Relaxed structures from a DFT study of interstitial H near the interface of Al2O3 on 4H-SiC(0001)

They can include metastable forms and reference structures, such as a clean host or a free molecule. Learned potentials proposed many of the starting structures, and made any amorphous part.

A periodic cell (Al100C150H9O162Si150, net moment 1 μB), relaxed in HSE06:
571
Lattice="10.6706 11.0892 0 -11.5242 11.0892 0 0.2194 0.2714 24.2736" pbc="T T T"
C -3.358 11.877 0.129
C 7.74 11.877 0.128
C -0.782 3.074 0.227
C -3.794 3.738 0.218
C -4.622 6.647 0.231
C 0.426 8.2 0.212
C -5.522 9.618 0.188
C 5.576 9.618 0.188
C -1.209 14.162 0.226
C -4.22 14.827 0.218
C -7.252 15.518 0.184
C 3.846 15.519 0.183
C -5.049 17.736 0.231
C -0.001 19.289 0.21
C 0.046 0.081 0.292
C -7.678 7.508 0.282
C 3.42 7.508 0.282
C -2.429 8.903 0.258
C -8.52 10.471 0.276
C 2.578 10.471 0.276
C -0.381 11.171 0.293
C -6.36 12.598 0.323
C 4.738 12.598 0.323
C -2.856 19.992 0.256
C 2.205 2.328 0.375
C 1.281 5.228 0.371
C -1.647 5.97 0.433
C 1.778 13.417 0.374
C 0.854 16.316 0.367
C -2.074 17.059 0.431
Si -2.501 2.512 0.797
Si -6.368 6.183 0.774
Si 4.729 6.183 0.773
Si -4.213 8.392 0.798
Si 6.884 8.392 0.798
Si -5.05 11.345 0.811
Si 6.048 11.345 0.81
Si -2.927 13.601 0.797
Si 0.449 1.831 0.886
Si -3.376 5.44 0.909
Si 1.693 7.007 0.871
Si -7.187 9.202 0.909
Si 3.911 9.202 0.908
Si -10.233 9.89 0.887
Si 0.864 9.891 0.888
Si -2.107 10.672 0.861
Si 8.99 10.671 0.86
Si 0.023 12.92 0.887
Si -5.926 14.35 0.851
Si 5.171 14.351 0.851
Si -3.802 16.529 0.909
Si 1.266 18.095 0.869
Si 2.626 4.046 1.006
Si -1.193 7.691 0.993
Si -8.044 12.152 0.989
Si 3.054 12.153 0.989
Si 2.199 15.135 1.004
Si -1.62 18.78 0.992
Si -0.4 4.732 1.059
Si -0.827 15.821 1.056
C -2.505 2.514 2.728
C -6.369 6.218 2.71
C 4.728 6.218 2.71
C -4.199 8.431 2.717
C 6.899 8.431 2.717
C -5.063 11.379 2.729
C 6.035 11.379 2.729
C -2.932 13.604 2.728
C 0.484 1.797 2.78
C -3.373 5.464 2.793
C 1.742 6.961 2.777
C -1.223 7.7 2.847
C -7.215 9.199 2.781
C 3.882 9.199 2.781
C -10.19 9.918 2.778
C 0.907 9.918 2.779
C -2.082 10.66 2.758
C 9.015 10.66 2.757
C -8.059 12.141 2.832
C 3.038 12.141 2.832
C 0.057 12.886 2.781
C -5.929 14.352 2.755
C 5.169 14.352 2.755
C -3.799 16.553 2.793
C 1.315 18.049 2.776
C -1.65 18.788 2.846
C 2.61 4.019 2.851
C -0.387 4.734 2.888
C 2.183 15.108 2.85
C -0.813 15.823 2.887
Si -1.235 1.296 3.395
Si -2.108 4.227 3.435
Si -5.087 4.99 3.391
Si 3.04 5.753 3.418
Si -2.944 7.197 3.409
Si -5.919 7.941 3.36
Si 5.178 7.941 3.36
Si -8.918 8.684 3.412
Si 2.18 8.685 3.413
Si -0.805 9.434 3.42
Si -3.788 10.155 3.379
Si 7.309 10.155 3.379
Si -6.76 10.904 3.416
Si 4.337 10.904 3.416
Si -9.775 11.64 3.42
Si 1.322 11.64 3.421
Si -1.662 12.385 3.395
Si -4.639 13.11 3.367
Si 6.459 13.11 3.367
Si -7.618 13.872 3.437
Si 3.479 13.872 3.437
Si -2.535 15.316 3.434
Si -5.514 16.079 3.39
Si 2.613 16.842 3.417
Si -3.371 18.286 3.409
Si -1.232 20.523 3.419
Si 0.903 3.504 3.463
Si 0.054 6.472 3.463
Si 0.477 14.593 3.462
Si -0.373 17.561 3.462
C -1.232 1.297 5.295
C 0.908 3.504 5.337
C -2.095 4.24 5.319
C 3.04 5.738 5.31
C 0.054 6.467 5.338
C -2.944 7.206 5.3
C -5.925 7.944 5.27
C 5.173 7.944 5.27
C -8.913 8.682 5.304
C 2.184 8.682 5.306
C -0.803 9.434 5.306
C -3.791 10.157 5.279
C 7.306 10.157 5.278
C -6.775 10.902 5.301
C 4.323 10.902 5.301
C -9.769 11.639 5.307
C 1.328 11.64 5.308
C -1.658 12.386 5.295
C -4.646 13.114 5.275
C 6.451 13.114 5.275
C -7.627 13.863 5.319
C 3.471 13.863 5.318
C 0.481 14.594 5.336
C -2.522 15.329 5.319
C -5.509 16.081 5.288
C 5.589 16.081 5.288
C 2.613 16.827 5.309
C -0.373 17.556 5.337
C -3.371 18.295 5.3
C -1.23 20.523 5.305
Si 0.476 1.778 5.937
Si 2.616 4.008 5.938
Si -0.382 4.738 5.945
Si -3.373 5.482 5.923
Si -6.35 6.227 5.923
Si 4.747 6.227 5.924
Si 1.76 6.961 5.946
Si -1.235 7.707 5.928
Si -4.223 8.438 5.917
Si 6.874 8.438 5.917
Si -7.202 9.175 5.921
Si 3.895 9.175 5.921
Si 0.906 9.914 5.932
Si -2.089 10.66 5.918
Si 9.008 10.66 5.918
Si -5.068 11.39 5.913
Si 6.029 11.39 5.913
Si -8.059 12.133 5.925
Si 3.039 12.134 5.926
Si 0.049 12.868 5.937
Si -2.949 13.607 5.926
Si 8.149 13.607 5.926
Si -5.915 14.356 5.919
Si 5.183 14.356 5.919
Si 2.19 15.098 5.938
Si -0.809 15.827 5.944
Si -3.8 16.571 5.923
Si 1.334 18.05 5.945
Si -1.662 18.795 5.927
Si 0.479 21.002 5.931
C 0.481 1.777 7.819
C 2.616 4.005 7.823
C -0.38 4.738 7.826
C -3.362 5.489 7.804
C 4.748 6.227 7.813
C 1.759 6.952 7.829
C -1.233 7.709 7.804
C -4.227 8.439 7.804
C 6.871 8.439 7.804
C -7.208 9.177 7.816
C 3.889 9.177 7.816
C 0.91 9.907 7.815
C -2.091 10.662 7.802
C 9.006 10.661 7.802
C -5.078 11.387 7.797
C 6.02 11.387 7.798
C -8.06 12.135 7.807
C 3.038 12.136 7.808
C 0.054 12.867 7.82
C -2.953 13.609 7.814
C 8.145 13.609 7.814
C -5.912 14.36 7.806
C 5.186 14.36 7.805
C 2.19 15.094 7.822
C -0.807 15.826 7.825
C -3.79 16.578 7.803
C 4.322 17.316 7.812
C 1.333 18.04 7.828
C -1.66 18.798 7.803
C 0.483 20.995 7.814
Si -0.814 3.004 8.434
Si -1.658 5.99 8.443
Si -2.521 8.935 8.436
Si 8.576 8.934 8.435
Si -0.374 11.134 8.433
Si -3.385 11.881 8.437
Si 7.713 11.88 8.438
Si -6.347 12.631 8.422
Si 4.751 12.632 8.422
Si -9.331 13.368 8.446
Si 1.766 13.368 8.446
Si -1.242 14.093 8.435
Si -7.196 15.588 8.438
Si 3.902 15.588 8.437
Si -2.086 17.079 8.441
Si 0.047 19.269 8.449
Si -0.801 22.223 8.432
Si 1.33 5.227 8.46
Si -4.638 6.713 8.452
Si 3.465 7.453 8.453
Si 0.474 8.181 8.451
Si -5.501 9.665 8.456
Si 5.596 9.665 8.456
Si -8.487 10.416 8.45
Si 2.611 10.416 8.451
Si -4.211 14.869 8.454
Si 6.887 14.87 8.454
Si 0.903 16.315 8.459
Si -5.065 17.802 8.452
Si 3.038 18.542 8.453
C -0.827 2.99 10.312
C -1.641 6.008 10.313
C -4.632 6.708 10.335
C 3.455 7.448 10.349
C 0.482 8.169 10.344
C -2.526 8.942 10.312
C 8.571 8.942 10.312
C -0.37 11.121 10.314
C -3.409 11.875 10.331
C 7.69 11.875 10.333
C -6.348 12.645 10.293
C 4.751 12.646 10.293
C -1.255 14.078 10.313
C -7.195 15.582 10.331
C 3.904 15.581 10.33
C -2.069 17.096 10.311
C -5.06 17.797 10.335
C 3.028 18.537 10.349
C 0.055 19.255 10.341
C -0.796 22.209 10.313
C 1.327 5.21 10.365
C -5.514 9.658 10.361
C 5.584 9.658 10.361
C -8.489 10.429 10.355
C 2.61 10.431 10.355
C -9.326 13.374 10.355
C 1.772 13.374 10.356
C -4.201 14.893 10.368
C 6.899 14.893 10.368
C 0.901 16.297 10.365
Si 0.473 1.765 10.895
Si 2.627 4.009 10.944
Si -0.412 4.729 10.938
Si 4.763 6.224 10.939
Si 0.907 9.888 10.949
Si -2.101 10.661 10.9
Si 8.998 10.659 10.901
Si 0.046 12.855 10.897
Si -2.972 13.595 10.894
Si 8.129 13.596 10.894
Si -5.901 14.36 10.915
Si 5.2 14.36 10.915
Si 2.202 15.097 10.944
Si -0.84 15.818 10.936
Si 4.337 17.314 10.938
Si 0.479 20.973 10.948
Si -3.311 5.55 11.031
Si 1.751 6.926 10.965
Si -1.242 7.73 10.957
Si -4.224 8.426 10.992
Si 6.874 8.425 10.992
Si -7.222 9.17 10.953
Si 3.876 9.171 10.953
Si -5.123 11.387 10.974
Si 5.975 11.386 10.976
Si -8.035 12.161 10.956
Si 3.065 12.162 10.957
Si -3.739 16.638 11.03
Si 1.325 18.013 10.963
Si -1.669 18.817 10.955
H 0.497 1.717 12.37
H 4.734 6.198 12.429
H 0.07 12.807 12.371
H 4.308 17.286 12.429
O -0.528 4.662 12.519
O -2.027 10.74 12.534
O 9.079 10.738 12.534
O -0.961 15.755 12.517
O 2.785 4.026 12.625
O 1.835 6.883 12.627
O -1.352 7.909 12.61
O -4.187 8.292 12.589
O 6.911 8.292 12.589
O -7.347 9.264 12.605
O 3.751 9.263 12.605
O 0.89 9.694 12.594
O -5.353 11.437 12.603
O 5.747 11.434 12.605
O -7.89 12.255 12.633
O 3.215 12.258 12.634
O -3.094 13.53 12.555
O 8.015 13.533 12.556
O -5.909 14.288 12.587
O 5.197 14.288 12.588
O 2.369 15.116 12.624
O 1.41 17.968 12.625
O -1.779 18.993 12.607
O 0.46 20.772 12.591
O -3.103 5.723 12.657
O -3.529 16.809 12.657
Al -2.989 7.429 13.55
Al -6.856 10.836 13.469
Al 4.241 10.837 13.471
Al -7.493 14.009 13.548
Al 3.614 14.009 13.548
Al -3.413 18.521 13.548
Al -1.729 4.095 13.664
Al 2.019 8.499 13.665
Al -0.95 9.446 13.682
Al -1.971 12.139 13.745
Al 9.144 12.134 13.74
Al -4.62 13.457 13.747
Al 6.489 13.456 13.748
Al -2.167 15.192 13.659
Al 1.584 19.581 13.667
Al -1.359 20.527 13.681
Al 2.552 5.425 13.931
Al 2.124 16.514 13.924
O -0.763 2.613 14.134
O -1.204 13.708 14.126
O -0.648 11.118 14.416
O 10.476 11.116 14.406
O -3.348 3.774 14.581
O -2.405 8.905 14.613
O -8.382 10.142 14.595
O 2.726 10.14 14.597
O -3.575 12.122 14.599
O 7.54 12.116 14.591
O -6.383 13.056 14.633
O 4.727 13.062 14.638
O -3.787 14.867 14.579
O -2.824 19.996 14.612
O 3.933 4.4 14.726
O 2.873 7.089 14.722
O 3.502 15.481 14.735
O 2.45 18.174 14.72
O 0.483 8.818 14.776
O 0.05 19.866 14.771
Al -10.012 11.042 14.877
Al 1.064 11.01 14.87
O 1.566 12.731 14.861
O -9.505 12.754 14.893
O 0.816 15.648 14.92
O 1.268 4.548 14.958
Al 0.707 2.797 15.063
O -1.324 5.214 15.052
O -5.959 10.487 15.14
Al 0.267 13.878 15.056
O -1.764 16.312 15.053
O -3.461 6.819 15.237
O 5.142 10.501 15.15
O -3.895 17.912 15.234
Al -3.135 5.137 15.724
Al -3.572 16.23 15.717
Al -4.417 11.191 15.781
Al 6.705 11.18 15.773
Al 0.142 5.486 15.981
Al -0.289 16.577 15.969
Al -7.284 9.623 16.064
Al 3.814 9.626 16.068
Al -2.949 8.385 16.218
Al 4.352 12.446 16.239
Al -6.787 12.467 16.237
Al -3.37 19.469 16.216
Al -7.089 15.481 16.414
Al 4.033 15.481 16.416
Al 2.831 7.17 16.48
Al 2.414 18.253 16.477
O -0.141 2.397 16.642
O 0.963 6.902 16.604
Al 0.369 8.63 16.604
O -10.52 10.673 16.625
O 0.573 10.679 16.632
O -0.62 13.466 16.628
O 0.549 17.976 16.614
Al -0.051 19.706 16.597
H 1.617 14.275 16.658
O -6.572 8.014 16.822
O 4.523 8.017 16.824
O -8.793 8.883 16.843
O 2.303 8.89 16.849
O -5.304 15.466 16.759
O 5.823 15.476 16.753
O -3.737 10.019 16.895
O 7.371 10.007 16.892
O -5.129 12.478 16.894
O 6.007 12.465 16.89
O -7.635 11.126 17.026
O 3.468 11.131 17.03
O -7.481 13.861 17.133
O -1.816 19.544 17.149
O -1.396 8.466 17.154
O 3.712 13.854 17.165
O -2.196 5.079 17.318
O 3.247 5.54 17.262
O -2.652 16.151 17.316
O 2.835 16.625 17.262
Al 0.23 0.947 17.567
O 0.355 4.709 17.637
Al -0.202 12.041 17.575
O -0.095 15.797 17.632
O -3.809 7.453 17.711
Al -4.684 14.042 17.7
Al 6.422 14.038 17.697
O -4.236 18.535 17.711
Al -1.056 3.577 17.759
Al -1.5 14.657 17.752
Al -9.182 10.439 17.858
Al 1.916 10.446 17.859
O -3.006 13.723 18.112
O 8.104 13.732 18.1
Al -5.472 7.785 18.2
Al 5.627 7.787 18.201
Al 1.885 5.164 18.419
Al -2.456 6.487 18.36
O -9.684 12.182 18.386
O 1.418 12.191 18.384
Al 1.453 16.249 18.402
Al -2.893 17.56 18.361
O 9.648 11.234 18.539
O 0.579 9.067 18.63
O -1.445 11.222 18.551
Al -8.249 13.195 18.575
Al 2.864 13.196 18.574
O 0.152 20.15 18.628
Al -3.974 10.312 18.683
Al 7.132 10.316 18.68
O -5.553 9.482 18.89
O 5.551 9.485 18.889
Al -1.202 9.078 18.98
Al -1.627 20.146 18.974
O -0.464 2.622 19.241
O 2.377 3.55 19.206
O -0.884 13.695 19.227
O 1.959 14.641 19.207
O -8.397 9.983 19.344
O 2.7 9.99 19.347
O -1.282 7.247 19.425
Al -2.38 12.547 19.407
Al 8.722 12.555 19.402
O -5.372 14.552 19.365
O 5.737 14.553 19.364
O -1.712 18.321 19.419
O -5.738 6.461 19.514
O 5.357 6.464 19.517
O -6.928 12.274 19.485
O 4.177 12.271 19.491
O -2.909 9.306 19.619
O 8.194 9.304 19.613
O -4.158 11.897 19.554
O 6.948 11.903 19.55
O 1.697 6.43 19.686
Al -6.791 10.465 19.677
Al 4.31 10.463 19.68
O 1.268 17.512 19.677
O -2.966 5.52 19.766
Al 1.779 8.422 19.843
O -3.398 16.599 19.769
Al 1.352 19.505 19.841
Al -4.621 5.12 19.948
Al -5.056 16.207 19.95
Al 1.012 2.836 20.122
Al 0.589 13.92 20.114
Al -5.612 13.14 20.459
Al 5.492 13.142 20.459
O -7.728 8.117 20.622
O 3.373 8.124 20.62
Al -1.67 6.296 20.927
Al -2.098 17.379 20.926
O -0.893 9.7 20.97
O -1.318 20.784 20.968
Al -6.67 6.885 21.06
Al 4.425 6.889 21.063
O -10.01 12.456 21.055
O 1.089 12.455 21.055
O 0.681 4.178 21.201
O -1.912 12.248 21.207
O 9.188 12.245 21.205
O 0.251 15.261 21.195
Al 1.504 5.811 21.431
Al -2.584 9.189 21.417
Al 8.514 9.188 21.414
O -6.592 10.318 21.441
O 4.507 10.318 21.444
Al 1.078 16.894 21.422
O 1.367 9.091 21.528
Al 10.723 11.35 21.502
Al -0.375 11.353 21.504
O 0.94 20.18 21.526
O 3.423 5.47 21.611
O -7.107 13.642 21.615
O 3.993 13.643 21.615
O 2.995 16.557 21.609
O -0.076 6.844 21.736
O -2.819 7.401 21.718
O -0.502 17.931 21.73
O -3.246 18.488 21.714
O -4.65 5.147 21.784
O -4.323 13.429 21.793
O 6.778 13.429 21.794
O -5.079 16.236 21.787
O -5.373 7.871 21.859
O 5.725 7.872 21.861
O -1.852 4.697 22.019
Al -8.074 9.325 22.049
O -3.837 10.357 21.976
O 7.262 10.357 21.973
O -2.278 15.784 22.019
Al 3.024 9.327 22.051
Al -8.542 12.53 22.139
Al 2.558 12.531 22.137
Al -3.272 12.03 22.386
Al 7.829 12.03 22.384
Al -3.44 3.958 22.525
Al -0.013 8.528 22.532
Al -5.353 9.589 22.496
Al 5.747 9.591 22.497
Al -3.868 15.046 22.525
Al -0.439 19.615 22.529
Al -4.214 6.783 22.576
Al -7.585 15.152 22.627
Al 3.513 15.152 22.626
Al -4.64 17.873 22.576
Al -0.259 4.218 22.743
Al -0.685 15.302 22.74
O -8.339 10.961 23.05
O -7.564 8.059 23.146
O 3.531 8.056 23.145
O -1.743 9.143 23.134
O 2.758 10.962 23.05
O -2.171 20.23 23.133
O 2.609 2.814 23.194
O 1.224 5.264 23.231
O -11.143 11.433 23.153
O -0.046 11.434 23.154
O 2.183 13.903 23.194
O 0.797 16.35 23.227
H -6.166 12.864 23.504
H 4.932 12.865 23.504
H -1.376 6.289 23.619
H -1.803 17.377 23.617
